Relaxed point defects in PtZn2O4 (P21/m)

Each is one defect in a periodic cell, named by the atoms that it adds and removes. Nearby atoms may have rearranged, and its site needn't be the most stable one. Unless it was free, the lattice is the bulk crystal's, which may come from another functional.

Zn in place of one O atom (O63Pt16Zn33, charge +2), loosely relaxed in r2SCAN:
112
Lattice="6.0484 0 8.5304 6.0823 0 -8.512 0 12.1043 0" pbc="T T T"
Pt 6.068 6.115 -8.485
O 6.224 0.019 -6.481
O 6.208 6.024 -6.457
O 6.223 3.014 -6.301
Pt 7.609 4.56 -6.343
O 6.185 9.039 -6.259
Zn 7.595 10.476 -6.321
Zn 4.535 0.077 -5.317
Zn 4.558 5.938 -5.289
O 7.566 1.633 -4.365
O 7.538 4.439 -4.337
O 7.526 7.726 -4.329
Pt 6.051 9.063 -4.28
O 7.499 10.439 -4.283
O 4.607 1.643 -4.165
Pt 6.061 3.017 -4.224
O 4.573 7.636 -4.167
O 4.562 10.507 -4.162
Zn 3.049 2.988 -4.099
Zn 9.115 3.018 -4.118
O 4.572 4.354 -4.121
Zn 7.569 6.156 -3.2
Zn 7.63 12.036 -3.199
O 5.911 3.022 -2.231
Pt 4.518 7.525 -2.15
O 3.183 9.071 -2.209
O 5.895 9.072 -2.227
O 9.281 9.133 -2.197
Zn 4.603 1.489 -2.125
O 9.071 3.032 -2.109
Zn 10.388 4.524 -2.072
O 3.137 6.059 -2.091
O 9.2 6.16 -2.094
Pt 4.527 10.593 -2.142
O 3.123 12.085 -2.072
O 9.249 12.085 -2.081
Zn 10.478 1.612 -2.03
Zn 4.437 4.454 -2.041
O 5.926 6.075 -2.019
O 5.964 12.029 -2.01
O 2.929 2.843 -1.924
Zn 1.293 3.635 -1.363
Zn 7.495 3.05 -1.078
Zn 1.529 9.068 -1.026
Zn 7.613 9.097 -0.997
Zn 2.389 1.388 -0.655
O 4.608 7.43 -0.123
O 10.66 7.502 -0.12
O 4.76 10.555 -0.124
O 10.745 10.768 -0.113
Zn 9.16 0.05 0.023
Pt 0.137 0.095 0.038
O 4.461 1.308 0.023
O 10.74 1.43 0.009
O 4.587 4.649 -0.019
O 10.648 4.716 -0.016
Pt 6.071 6.041 0.008
Zn 3.054 6.093 0.045
Zn 9.095 6.087 0.02
O 7.532 7.444 0.025
O 7.595 10.773 0.013
Pt 6.086 12.088 0.015
O 7.499 1.424 0.139
O 1.461 4.747 0.149
O 1.484 7.468 0.051
O 1.504 10.681 0.086
O 7.531 4.652 0.155
Zn 3.232 11.48 0.499
Zn 4.536 3.022 1.037
Zn 10.585 3.08 1.023
Zn 10.699 9.123 1.092
Zn 4.666 8.921 1.186
O 6.202 0.039 2.036
O 6.203 6.024 2.032
O 8.983 0.081 2.098
Pt 1.515 1.461 2.065
O 2.906 6.008 2.131
O 8.986 5.998 2.126
Zn 1.655 7.644 2.095
Zn 7.74 7.642 2.072
O 3.032 9.137 2.113
O 9.111 9.1 2.109
Zn 7.734 10.533 2.07
Pt 7.592 1.512 2.164
O 2.86 3.01 2.173
O 6.199 3.032 2.245
O 8.941 3.034 2.228
Pt 7.604 4.566 2.178
O 6.236 9.082 2.246
O 2.888 0.008 2.276
Zn 4.556 5.985 3.217
Zn 4.61 0.096 3.286
Zn 3.009 9.102 4.134
Zn 9.079 9.077 4.108
O 7.537 1.633 4.193
O 7.547 4.448 4.22
O 7.525 7.727 4.168
Pt 6.079 9.096 4.219
O 7.532 10.46 4.164
Pt 6.026 3.053 4.295
O 4.569 4.409 4.335
O 4.582 7.686 4.34
O 4.594 1.679 4.368
O 4.593 10.515 4.365
Zn 7.562 6.191 5.311
Zn 7.552 12.016 5.283
O 5.832 3.098 6.261
O 5.932 9.106 6.288
Pt 4.518 7.588 6.365
Pt 4.564 10.656 6.387
O 5.976 0.022 6.526
O 5.925 6.123 6.524

Zn in place of one O atom (O63Pt16Zn33, charge +4), loosely relaxed in r2SCAN:
112
Lattice="6.0484 0 8.5304 6.0823 0 -8.512 0 12.1043 0" pbc="T T T"
O 6.207 0.04 -6.518
O 6.216 6.006 -6.513
Pt 7.599 4.565 -6.371
O 6.212 9.041 -6.31
O 6.17 3.033 -6.23
Zn 4.595 0.077 -5.275
Zn 4.603 5.955 -5.293
O 7.517 7.66 -4.378
O 7.529 10.38 -4.449
O 7.656 1.572 -4.341
O 7.67 4.419 -4.331
Pt 6.069 9.035 -4.339
Zn 3.162 3.047 -4.154
Pt 6.215 3 -4.174
O 4.573 7.646 -4.172
O 4.606 10.49 -4.176
O 4.733 1.643 -4.099
O 4.758 4.39 -4.088
Zn 7.441 11.868 -3.35
Zn 7.571 6.149 -3.172
O 6.76 2.863 -2.252
O 5.94 9.075 -2.258
O 9.107 0.059 -2.174
Pt 4.536 7.564 -2.15
Pt 10.569 7.584 -2.161
O 3.196 9.092 -2.216
O 9.219 9.115 -2.241
Pt 4.552 10.597 -2.153
Pt 10.56 10.639 -2.182
Zn 4.35 1.516 -2.129
O 3.107 3.039 -2.132
Zn 4.312 4.591 -2.139
O 9.228 6.081 -2.097
O 3.11 6.163 -2.061
O 3.148 12.025 -2.065
O 5.924 6.078 -1.999
O 5.946 12.081 -2.031
Zn 8.157 1.679 -1.791
Zn 1.516 3.065 -1.081
Zn 1.512 9.091 -1.04
Zn 7.594 9.092 -1.004
Zn 6.327 3.202 -0.436
O 10.569 1.391 -0.092
O 4.762 1.568 -0.121
O 4.762 4.52 -0.1
O 10.632 4.64 -0.072
O 4.609 7.459 -0.126
O 10.657 7.463 -0.138
O 4.639 10.74 -0.123
O 10.692 10.686 -0.148
Pt 6.091 0.032 0
Pt 6.089 6.085 0.023
Zn 9.103 6.075 0.018
Pt 12.114 6.067 -0.003
Zn 3.006 6.154 0
O 1.431 7.463 0.011
O 7.542 7.464 0.045
O 1.456 10.739 0.002
O 7.556 10.752 0.037
Zn 3.03 12.063 -0.009
O 1.446 1.422 0.112
O 7.508 1.502 0.129
O 1.46 4.671 0.123
O 7.533 4.67 0.192
Zn 9.176 11.952 0.203
Zn 10.583 3.038 1.028
Zn 10.694 9.043 1.116
Zn 4.645 9.089 1.096
Zn 4.415 3.018 1.164
O 2.94 0.107 2.031
O 6.207 0.095 2.025
O 2.95 5.946 2.04
Zn 1.644 10.484 2.01
Pt 1.51 1.487 2.128
O 6.223 6.041 2.05
O 9.018 6.01 2.13
Zn 1.646 7.626 2.055
Zn 7.743 7.668 2.082
O 3.031 9.065 2.064
O 9.099 9.131 2.112
Zn 7.679 10.531 2.104
O 8.993 0.093 2.178
Pt 7.621 1.536 2.194
O 2.834 3.02 2.204
Pt 7.627 4.596 2.209
O 6.202 9.093 2.229
O 6.211 3.057 2.282
O 8.976 3.056 2.275
Zn 4.542 0.092 3.192
Zn 4.563 6.018 3.191
Zn 3.002 9.039 4.059
Zn 9.074 9.093 4.111
O 7.578 1.637 4.201
Zn 3.15 3.072 4.212
O 7.588 4.463 4.231
O 7.497 7.753 4.165
Pt 6.036 9.108 4.198
O 7.498 10.464 4.164
Pt 6.104 3.065 4.339
O 4.556 7.678 4.327
O 4.535 10.534 4.312
O 4.605 1.708 4.411
O 4.62 4.412 4.399
Zn 7.564 6.209 5.302
Zn 7.617 11.994 5.299
O 5.937 3.092 6.32
O 5.835 9.146 6.269
Zn 4.739 1.511 6.421
Zn 4.566 4.62 6.42
O 5.932 6.167 6.486
O 5.959 12.033 6.475
Pt 6.045 0 8.506

Zn in place of one O atom (O63Pt16Zn33, charge -2), loosely relaxed in r2SCAN:
112
Lattice="6.0484 0 8.5304 6.0823 0 -8.512 0 12.1043 0" pbc="T T T"
Pt 6.073 6.097 -8.474
O 6.304 0.125 -6.539
O 6.199 6.047 -6.457
Pt 7.632 4.601 -6.297
O 6.203 9.158 -6.297
O 6.258 3.059 -6.237
Zn 4.701 0.065 -5.324
Zn 4.579 5.931 -5.271
O 7.6 7.655 -4.449
O 7.531 4.447 -4.291
Pt 6.153 9.029 -4.294
Zn 3.1 9.116 -4.339
O 7.572 10.437 -4.338
Pt 6.054 2.996 -4.16
O 4.664 7.597 -4.16
O 4.686 10.487 -4.174
O 4.592 1.621 -4.111
O 7.511 1.611 -4.14
Zn 9.052 2.928 -4.094
O 4.562 4.374 -4.125
Zn 3.054 2.986 -4.043
Zn 7.555 6.218 -3.167
Zn 7.531 12.02 -3.184
O 6.311 8.584 -2.318
O 9.248 8.996 -2.292
O 5.855 2.975 -2.177
O 3.28 9.03 -2.224
Pt 4.576 10.606 -2.155
Pt 10.541 10.561 -2.156
Zn 4.406 1.433 -2.062
O 9.067 3.007 -2.072
Zn 10.366 4.464 -2.054
O 9.204 6.107 -2.088
Pt 4.626 7.498 -2.143
O 9.173 12.002 -2.099
Zn 10.415 1.531 -2.047
O 2.923 3.155 -1.966
Zn 4.44 4.47 -2.026
O 5.96 5.965 -1.974
O 3.109 6.126 -2.042
O 5.955 12.077 -1.972
O 2.629 0.528 -1.793
Zn 1.283 3.956 -1.566
Zn 7.458 2.956 -1.084
Zn 1.576 9.078 -1.076
Zn 7.651 9.067 -0.974
Zn 1.846 1.744 -0.534
O 10.328 10.442 -0.196
O 4.681 7.444 -0.103
O 10.644 7.44 -0.13
O 4.718 10.625 -0.102
Pt 0.035 0.077 -0.049
O 4.606 1.372 -0.004
O 10.633 1.426 -0.003
O 4.597 4.685 0.023
O 10.673 4.674 0.01
Pt 6.109 6.021 0.047
Zn 9.111 6.034 0.042
O 1.469 7.476 0.029
O 1.442 10.672 -0.008
Zn 3.109 11.748 -0.002
Pt 6.106 12.085 0.035
Zn 3.081 6.136 0.055
O 7.599 7.398 0.095
O 7.554 10.7 0.071
Zn 9.181 12.05 0.053
O 7.57 1.378 0.163
O 7.549 4.597 0.18
O 1.492 4.764 0.178
Zn 4.537 3.017 1.008
Zn 10.631 3.025 1.065
Zn 4.69 9.058 1.133
Zn 10.694 9.091 1.106
O 2.98 0.063 1.992
Pt 1.636 1.586 1.975
Zn 1.648 7.716 2.031
O 6.254 0.023 2.064
O 2.932 6.046 2.121
O 6.221 6.008 2.073
Zn 7.765 7.639 2.111
O 3.05 9.137 2.072
Zn 7.791 10.519 2.103
Zn 1.6 10.594 2.079
O 9.038 0.065 2.16
Pt 7.633 1.49 2.188
O 2.945 3.128 2.237
Pt 7.614 4.54 2.207
O 8.999 5.971 2.156
O 6.26 9.09 2.246
O 9.141 9.057 2.215
O 6.216 3.011 2.253
O 8.966 3.027 2.273
Zn 4.555 0.08 3.155
Zn 4.549 5.95 3.22
Zn 3.043 9.096 4.067
O 7.524 1.635 4.203
O 7.514 4.454 4.246
O 7.554 7.739 4.189
Pt 6.094 9.102 4.219
O 7.548 10.478 4.228
O 4.578 1.641 4.338
Pt 6.004 3.026 4.3
O 4.619 7.655 4.322
O 4.62 10.522 4.296
O 4.543 4.386 4.363
Zn 7.603 6.226 5.323
Zn 7.467 12.027 5.382
O 5.836 3.059 6.276
O 5.913 9.056 6.273
Pt 4.527 7.527 6.351
O 5.963 6.053 6.532
O 5.786 12.047 6.483

Zn in place of one O atom (O63Pt16Zn33, charge +1, atomic moments summing to 1 μB), loosely relaxed in r2SCAN:
112
Lattice="6.0484 0 8.5304 6.0823 0 -8.512 0 12.1043 0" pbc="T T T"
O 6.276 0.066 -6.527
O 6.204 6.031 -6.46
O 6.247 3.036 -6.276
Pt 7.623 4.576 -6.325
O 6.174 9.059 -6.265
Zn 7.571 10.525 -6.336
Zn 4.612 0.103 -5.349
Zn 4.555 5.94 -5.294
O 7.542 4.454 -4.32
O 7.52 7.728 -4.338
Pt 6.048 9.073 -4.284
O 7.494 10.448 -4.288
O 4.615 1.65 -4.161
O 7.543 1.643 -4.232
Pt 6.067 3.026 -4.201
O 4.574 7.637 -4.168
O 4.568 10.52 -4.17
Zn 3.058 2.989 -4.102
Zn 9.097 2.99 -4.097
O 4.56 4.372 -4.124
Zn 7.565 6.162 -3.202
Zn 7.614 12.06 -3.197
O 5.897 3.031 -2.21
Pt 4.518 7.531 -2.153
O 3.179 9.07 -2.22
O 5.898 9.072 -2.228
O 9.257 9.1 -2.214
Zn 4.587 1.495 -2.119
O 9.081 3.036 -2.083
Zn 10.393 4.512 -2.063
O 3.135 6.068 -2.086
O 9.193 6.146 -2.094
Pt 4.524 10.596 -2.147
O 3.125 12.088 -2.071
O 9.239 12.064 -2.083
Zn 10.47 1.593 -2.038
Zn 4.421 4.454 -2.042
O 5.924 6.08 -2.015
O 5.95 12.031 -2
O 2.931 2.856 -1.918
Zn 1.285 3.616 -1.341
Zn 7.493 3.029 -1.078
Zn 1.514 9.068 -1.039
Zn 7.615 9.096 -0.996
Zn 2.359 1.413 -0.61
O 4.612 7.437 -0.122
O 10.651 7.481 -0.125
O 4.751 10.56 -0.127
O 10.631 10.685 -0.129
Zn 9.184 0.028 0.031
Pt 0.155 0.105 -0.04
O 4.474 1.322 0.02
O 10.743 1.436 -0.016
O 4.582 4.657 -0.016
O 10.655 4.705 -0.005
Pt 6.07 6.04 0.01
Zn 3.055 6.1 0.049
Zn 9.094 6.074 0.019
Pt 12.113 6.11 0.041
O 7.534 7.439 0.025
O 1.48 7.467 0.042
O 1.508 10.678 0.045
O 7.582 10.762 0.024
Pt 6.084 12.086 0.019
O 7.51 1.409 0.145
O 7.527 4.645 0.154
O 1.468 4.75 0.16
Zn 3.217 11.487 0.489
Zn 4.541 3.027 1.04
Zn 10.614 3.058 1.034
Zn 10.679 9.12 1.075
Zn 4.655 8.937 1.189
O 6.226 0.033 2.04
Pt 1.589 1.514 2.038
O 6.2 6.016 2.035
O 9.009 0.081 2.111
O 2.911 6.038 2.134
O 8.982 5.994 2.121
Zn 7.732 7.636 2.074
Zn 1.643 7.669 2.083
O 9.107 9.076 2.126
O 3.012 9.16 2.099
Zn 7.754 10.529 2.072
Pt 7.61 1.507 2.169
O 6.209 3.022 2.247
O 8.95 3.035 2.23
O 2.911 3.068 2.216
Pt 7.603 4.558 2.178
O 6.232 9.078 2.242
O 2.937 0.023 2.265
Zn 4.553 5.972 3.223
Zn 4.626 0.089 3.28
Zn 3.002 9.116 4.118
Zn 9.078 9.077 4.113
O 7.545 1.632 4.198
O 7.549 4.445 4.219
O 7.521 7.714 4.169
Pt 6.075 9.087 4.217
O 7.531 10.45 4.163
Pt 6.03 3.048 4.298
O 4.572 4.403 4.349
O 4.574 7.679 4.334
O 4.596 10.506 4.345
O 4.6 1.676 4.368
Zn 7.561 6.183 5.314
Zn 7.554 12.007 5.288
O 5.835 3.091 6.26
O 5.917 9.085 6.278
Pt 4.511 7.571 6.362
Pt 4.537 10.627 6.382
O 5.925 6.11 6.522
O 5.941 12.09 6.473

Zn in place of one O atom (O63Pt16Zn33, charge +3, atomic moments summing to 0.7 μB), loosely relaxed in r2SCAN:
112
Lattice="6.0484 0 8.5304 6.0823 0 -8.512 0 12.1043 0" pbc="T T T"
O 6.234 0.032 -6.526
O 6.225 6.013 -6.508
Pt 7.609 4.569 -6.35
O 6.224 9.062 -6.306
O 6.192 3.043 -6.245
Zn 4.601 0.061 -5.321
Zn 4.601 5.96 -5.304
O 7.525 7.675 -4.364
O 7.532 10.412 -4.408
O 7.618 1.576 -4.336
O 7.627 4.418 -4.307
Pt 6.077 9.052 -4.332
O 4.685 1.636 -4.164
Zn 3.131 3.026 -4.152
Pt 6.154 2.992 -4.198
O 4.585 7.646 -4.177
O 4.602 10.49 -4.182
O 4.711 4.389 -4.116
Zn 7.508 11.904 -3.258
Zn 7.573 6.151 -3.175
O 5.934 9.068 -2.256
O 6.429 2.729 -2.246
Pt 4.535 7.555 -2.154
Pt 10.584 7.571 -2.158
O 3.193 9.078 -2.224
O 9.235 9.103 -2.231
Pt 4.545 10.594 -2.157
Pt 10.572 10.638 -2.173
O 9.141 0.052 -2.101
Zn 4.417 1.525 -2.144
O 3.118 3.022 -2.13
Zn 4.321 4.572 -2.142
Zn 10.604 4.559 -2.082
O 3.114 6.15 -2.062
O 9.228 6.078 -2.096
O 3.16 12.04 -2.082
O 5.918 6.062 -2
O 5.93 12.056 -2.034
Zn 8.254 2.062 -1.835
Zn 1.519 3.054 -1.088
Zn 1.521 9.085 -1.033
Zn 7.594 9.087 -1.011
Zn 6.302 3.194 -0.403
O 10.628 1.396 -0.057
O 4.719 1.533 -0.075
O 4.735 4.526 -0.069
O 10.637 4.647 -0.061
O 4.605 7.46 -0.127
O 10.672 7.457 -0.134
O 4.634 10.73 -0.126
O 10.697 10.697 -0.143
Pt 6.088 0.024 -0.015
Zn 3.017 6.133 0.01
Pt 6.08 6.082 0.023
Zn 9.106 6.074 0.014
O 1.446 7.453 0.017
O 7.54 7.456 0.036
O 1.478 10.735 -0.006
O 7.55 10.742 0.017
Zn 3.041 12.088 -0.017
O 1.466 1.422 0.118
O 7.5 1.509 0.092
O 1.477 4.663 0.137
Zn 9.147 12.015 0.081
O 7.522 4.665 0.181
Zn 10.594 3.033 1.025
Zn 4.646 9.093 1.101
Zn 10.707 9.064 1.106
Zn 4.394 3.002 1.197
O 2.944 0.096 2.048
O 6.226 0.083 2.006
Zn 1.661 10.501 2.024
O 9.002 0.086 2.11
Pt 1.524 1.49 2.142
O 2.954 5.96 2.066
O 6.222 6.045 2.051
O 9.014 6.013 2.121
Zn 1.652 7.634 2.06
Zn 7.74 7.669 2.08
O 3.039 9.068 2.084
O 9.111 9.115 2.109
Zn 7.711 10.533 2.08
Pt 7.629 1.531 2.165
Pt 7.627 4.593 2.202
O 6.213 9.101 2.224
O 2.837 3.027 2.271
O 6.214 3.054 2.264
O 8.973 3.059 2.254
Zn 4.573 0.081 3.178
Zn 4.569 6.011 3.211
Zn 3.006 9.055 4.08
Zn 9.077 9.091 4.109
O 7.578 1.622 4.178
O 7.588 4.464 4.223
O 7.507 7.742 4.165
Pt 6.052 9.105 4.196
O 7.51 10.467 4.159
Zn 3.128 3.047 4.33
Pt 6.106 3.053 4.323
O 4.57 7.676 4.333
O 4.55 10.527 4.314
O 4.635 1.685 4.358
O 4.624 4.403 4.39
Zn 7.559 6.198 5.31
Zn 7.601 11.998 5.313
O 5.955 3.075 6.306
O 5.864 9.121 6.265
Zn 4.649 1.551 6.416
O 5.924 6.131 6.49
O 5.935 12.068 6.474
Pt 6.058 0.005 8.503
Pt 6.044 6.056 8.515

Zn in place of one O atom (O63Pt16Zn33, charge -1, atomic moments summing to 1 μB), loosely relaxed in r2SCAN:
112
Lattice="6.0484 0 8.5304 6.0823 0 -8.512 0 12.1043 0" pbc="T T T"
Pt 6.072 6.112 -8.464
O 6.261 0.075 -6.504
O 6.2 6.041 -6.448
O 6.23 3.042 -6.255
Pt 7.613 4.583 -6.312
O 6.209 9.143 -6.294
Zn 4.63 0.041 -5.299
Zn 4.578 5.914 -5.263
O 7.606 7.648 -4.437
O 7.52 4.433 -4.304
Pt 6.152 9.014 -4.291
O 7.577 10.42 -4.332
O 7.529 1.602 -4.247
Pt 6.047 2.984 -4.176
O 4.658 7.587 -4.166
O 4.681 10.468 -4.175
O 4.579 1.614 -4.117
Zn 9.061 2.952 -4.106
O 4.557 4.348 -4.108
Zn 3.038 2.98 -4.034
Zn 7.548 6.205 -3.163
Zn 7.571 12.016 -3.21
O 6.3 8.567 -2.322
O 5.849 2.951 -2.193
O 3.281 9.029 -2.221
O 9.275 9.04 -2.239
Pt 4.6 10.586 -2.158
Zn 4.442 1.382 -2.082
O 9.047 3.007 -2.083
Zn 10.346 4.477 -2.057
O 9.208 6.129 -2.085
Pt 4.62 7.487 -2.147
Pt 10.581 10.6 -2.143
O 9.198 12.028 -2.089
Zn 10.429 1.563 -2.04
Zn 4.428 4.444 -2.008
O 5.95 5.949 -1.974
O 3.106 6.104 -2.046
O 5.997 12.059 -1.988
O 2.879 3.13 -1.911
O 2.653 0.486 -1.804
Zn 1.251 4.025 -1.604
Zn 7.442 2.983 -1.08
Zn 1.586 9.079 -1.072
Zn 7.617 9.057 -0.982
Zn 1.925 1.79 -0.608
O 10.561 10.621 -0.151
O 4.67 7.431 -0.107
O 10.649 7.475 -0.123
O 4.738 10.613 -0.106
Pt 0.047 0.069 0.006
O 4.598 1.35 -0.008
O 10.662 1.426 0.01
O 4.596 4.668 0.027
O 10.663 4.695 0.004
Pt 6.101 6.017 0.048
Zn 9.11 6.053 0.046
O 1.475 7.48 0.036
O 1.453 10.675 0.018
Zn 3.128 11.74 0.01
Pt 6.118 12.079 0.025
Zn 9.153 12.089 0.043
Zn 3.077 6.125 0.058
O 7.588 7.399 0.094
O 7.594 10.702 0.057
O 7.56 1.395 0.162
O 7.548 4.603 0.186
O 1.474 4.766 0.171
Zn 4.536 3.002 1.014
Zn 10.609 3.047 1.053
Zn 4.694 9.041 1.128
Zn 10.701 9.113 1.107
O 2.946 0.049 2.003
Pt 1.563 1.53 1.974
Zn 1.656 7.694 2.043
O 6.238 0.029 2.057
O 9.015 0.069 2.147
O 2.921 6.019 2.122
O 6.218 6.013 2.074
Zn 7.765 7.643 2.107
O 3.066 9.114 2.089
Zn 1.62 10.545 2.094
Zn 7.769 10.525 2.104
Pt 7.62 1.499 2.188
O 2.895 3.07 2.196
Pt 7.611 4.546 2.209
O 9 5.972 2.163
O 6.257 9.094 2.249
O 9.138 9.076 2.183
O 6.207 3.016 2.252
O 8.959 3.03 2.269
Zn 4.542 0.082 3.163
Zn 4.546 5.958 3.218
Zn 3.042 9.073 4.09
O 7.518 1.642 4.203
O 7.558 7.755 4.18
Pt 6.095 9.108 4.22
Zn 9.149 9.116 4.175
O 7.547 10.483 4.221
O 4.569 1.644 4.337
Pt 5.995 3.031 4.297
O 7.51 4.457 4.252
O 4.623 7.659 4.334
O 4.601 10.517 4.324
O 4.531 4.387 4.353
Zn 7.607 6.245 5.313
Zn 7.479 12.031 5.365
O 5.823 3.073 6.272
O 5.926 9.078 6.279
Pt 4.534 7.548 6.36
O 5.968 6.069 6.537
O 5.83 12.09 6.507

Zn in place of one Pt atom (O64Pt15Zn33, charge -2), loosely relaxed in r2SCAN:
112
Lattice="6.0484 0 8.5304 6.0823 0 -8.512 0 12.1043 0" pbc="T T T"
Pt 6.081 0.01 -8.501
O 6.199 6.024 -6.503
O 6.181 12.088 -6.51
Pt 7.603 4.532 -6.352
O 6.234 9.064 -6.288
O 6.206 3.061 -6.239
Zn 4.628 0.104 -5.362
Zn 4.573 5.947 -5.335
O 7.52 1.605 -4.258
O 7.552 4.441 -4.326
O 7.537 7.705 -4.341
Pt 6.084 9.078 -4.309
O 7.532 10.447 -4.313
O 4.605 1.644 -4.161
Zn 9.101 2.941 -4.164
Pt 6.064 3.013 -4.206
O 4.605 4.416 -4.163
O 4.589 7.653 -4.189
O 4.593 10.499 -4.176
Zn 3.071 3.031 -4.11
Zn 7.58 6.123 -3.22
Zn 7.565 12.069 -3.214
O 5.915 3.022 -2.205
Pt 4.537 7.55 -2.162
O 3.188 9.074 -2.221
O 5.933 9.079 -2.238
O 9.254 9.069 -2.217
Pt 4.529 10.613 -2.15
Zn 4.402 1.593 -2.055
O 3.015 3.042 -2.114
O 9.092 3.021 -2.121
Zn 10.464 4.449 -2.06
Zn 4.418 4.46 -2.067
O 3.153 6.112 -2.101
O 9.211 6.107 -2.1
O 3.151 12.049 -2.077
O 9.217 12.035 -2.09
Zn 10.478 1.583 -2.047
O 5.939 6.093 -2.023
O 5.918 12.07 -2.008
Zn 1.422 2.951 -1.071
Zn 7.498 3.008 -1.112
Zn 1.54 9.088 -0.998
Zn 7.607 9.084 -1.012
O 4.614 7.47 -0.132
O 10.673 7.461 -0.127
O 4.602 10.715 -0.129
O 10.652 10.687 -0.122
Pt 6.062 0.01 0.01
Zn 9.108 0.007 0.015
O 4.606 1.414 -0.009
O 10.641 1.395 0.005
O 4.589 4.68 -0.02
O 10.643 4.667 -0.008
Zn 3.03 6.033 0.007
Zn 9.1 6.039 0.003
Pt 6.066 6.056 0.001
O 1.486 7.422 -0.001
O 7.556 7.435 0.017
O 1.47 10.722 0.011
O 7.542 10.722 0.023
Zn 3.007 0.08 0.08
O 1.429 1.394 0.096
O 7.529 1.408 0.144
O 1.445 4.634 0.127
O 7.516 4.641 0.135
Zn 4.47 3.047 1.065
Zn 10.678 3.027 1.08
Zn 4.616 9.112 1.106
Zn 10.716 9.101 1.112
O 6.23 0.036 2.032
O 6.19 6.019 2.027
O 8.985 0.06 2.119
O 2.911 5.999 2.092
O 8.975 6.002 2.102
Zn 1.647 7.632 2.058
Zn 7.719 7.64 2.065
O 3.019 9.068 2.105
O 9.107 9.078 2.117
Zn 7.728 10.527 2.073
Zn 1.652 10.599 2.09
O 3.011 12.092 2.105
Zn 1.612 1.422 2.208
Pt 7.608 1.501 2.173
O 8.945 3.039 2.238
O 2.9 3.077 2.232
Pt 7.593 4.557 2.168
O 6.207 9.081 2.225
O 6.206 3.029 2.257
Zn 4.564 0.078 3.183
Zn 4.522 5.928 3.193
Zn 3.009 9.097 4.094
Zn 9.082 9.088 4.115
O 7.547 1.602 4.2
O 7.537 4.459 4.192
O 7.528 7.7 4.165
Pt 6.068 9.071 4.211
O 7.518 10.45 4.18
Pt 6.052 3.026 4.328
O 4.579 7.645 4.328
O 4.591 10.488 4.342
O 4.628 1.634 4.363
O 4.598 4.392 4.369
Zn 7.569 6.143 5.326
Zn 7.565 12.012 5.353
O 5.905 3.03 6.303
O 5.923 9.065 6.275
Pt 4.518 7.545 6.354
Pt 4.523 10.601 6.365
O 5.916 6.082 6.49
O 5.908 12.068 6.489
Pt 6.046 6.045 8.519

Zn in place of one Pt atom (O64Pt15Zn33, charge -1, atomic moments summing to 0.9 μB), loosely relaxed in r2SCAN:
112
Lattice="6.0484 0 8.5304 6.0823 0 -8.512 0 12.1043 0" pbc="T T T"
Pt 6.084 0.01 -8.495
O 6.203 6.025 -6.501
O 6.192 12.078 -6.517
Pt 7.602 4.528 -6.354
O 6.246 9.097 -6.291
O 6.198 3.054 -6.235
Zn 4.621 0.097 -5.356
Zn 4.57 5.947 -5.332
O 7.512 1.606 -4.263
O 7.547 4.441 -4.326
O 7.535 7.71 -4.346
Pt 6.085 9.086 -4.309
O 7.535 10.457 -4.312
O 4.61 1.643 -4.166
Zn 9.105 2.948 -4.167
Pt 6.069 3.01 -4.208
O 4.614 4.407 -4.165
O 4.595 7.657 -4.19
O 4.593 10.504 -4.177
Zn 3.067 3.03 -4.114
Zn 7.579 6.128 -3.218
Zn 7.567 12.07 -3.199
O 5.919 3.022 -2.212
Pt 4.535 7.55 -2.16
O 3.191 9.079 -2.22
O 5.932 9.081 -2.247
O 9.258 9.074 -2.214
Zn 4.408 1.594 -2.057
Zn 10.479 1.582 -2.054
O 3.022 3.038 -2.117
O 9.091 3.017 -2.132
Zn 4.415 4.466 -2.067
Zn 10.464 4.456 -2.063
O 3.15 6.113 -2.103
O 9.211 6.109 -2.101
Pt 4.532 10.615 -2.149
O 3.152 12.049 -2.07
O 9.221 12.041 -2.083
O 5.934 6.091 -2.024
O 5.917 12.077 -2.006
Zn 1.423 2.958 -1.078
Zn 7.501 3.016 -1.107
Zn 1.541 9.082 -1.003
Zn 7.605 9.081 -1.011
O 4.61 7.469 -0.131
O 10.676 7.46 -0.125
O 4.6 10.715 -0.129
O 10.657 10.69 -0.117
Pt 6.061 0.01 0.011
Zn 9.103 0.002 0.014
O 4.601 1.407 0.002
O 10.655 1.388 0.01
O 4.589 4.678 -0.022
O 10.642 4.664 -0.014
Zn 3.029 6.032 0.004
Zn 9.098 6.041 0.005
Pt 6.063 6.056 0
O 1.483 7.426 0.007
O 7.553 7.435 0.019
O 1.463 10.729 0.011
O 7.538 10.725 0.021
Zn 3.009 0.082 0.059
O 1.429 1.395 0.097
O 7.529 1.409 0.144
O 1.445 4.632 0.128
O 7.515 4.642 0.136
Zn 10.664 3.037 1.082
Zn 4.476 3.054 1.066
Zn 4.617 9.109 1.105
Zn 10.712 9.094 1.106
O 6.229 0.032 2.03
O 6.191 6.017 2.026
O 8.99 0.06 2.111
O 2.91 5.995 2.092
O 8.974 5.999 2.105
Zn 1.654 7.623 2.062
Zn 7.72 7.638 2.066
O 3.013 9.085 2.11
O 9.11 9.08 2.118
Zn 7.725 10.524 2.076
Zn 1.653 10.59 2.102
O 2.998 12.078 2.088
Zn 1.621 1.443 2.197
Pt 7.608 1.499 2.173
O 8.942 3.036 2.242
O 2.9 3.07 2.238
Pt 7.591 4.556 2.168
O 6.206 9.083 2.226
O 6.205 3.024 2.258
Zn 4.562 0.064 3.18
Zn 4.526 5.929 3.194
Zn 3.01 9.089 4.107
Zn 9.08 9.085 4.118
O 7.546 1.6 4.2
O 7.532 4.454 4.192
O 7.526 7.703 4.164
Pt 6.069 9.073 4.211
O 7.518 10.452 4.181
Pt 6.05 3.019 4.324
O 4.579 7.647 4.329
O 4.588 10.489 4.347
O 4.622 1.625 4.356
O 4.595 4.385 4.367
Zn 7.566 6.143 5.323
Zn 7.569 12.014 5.35
O 5.9 3.023 6.3
O 5.922 9.069 6.277
Pt 4.52 7.545 6.356
Pt 4.525 10.602 6.369
O 5.913 6.079 6.492
O 5.916 12.068 6.509
Pt 6.046 6.042 8.522
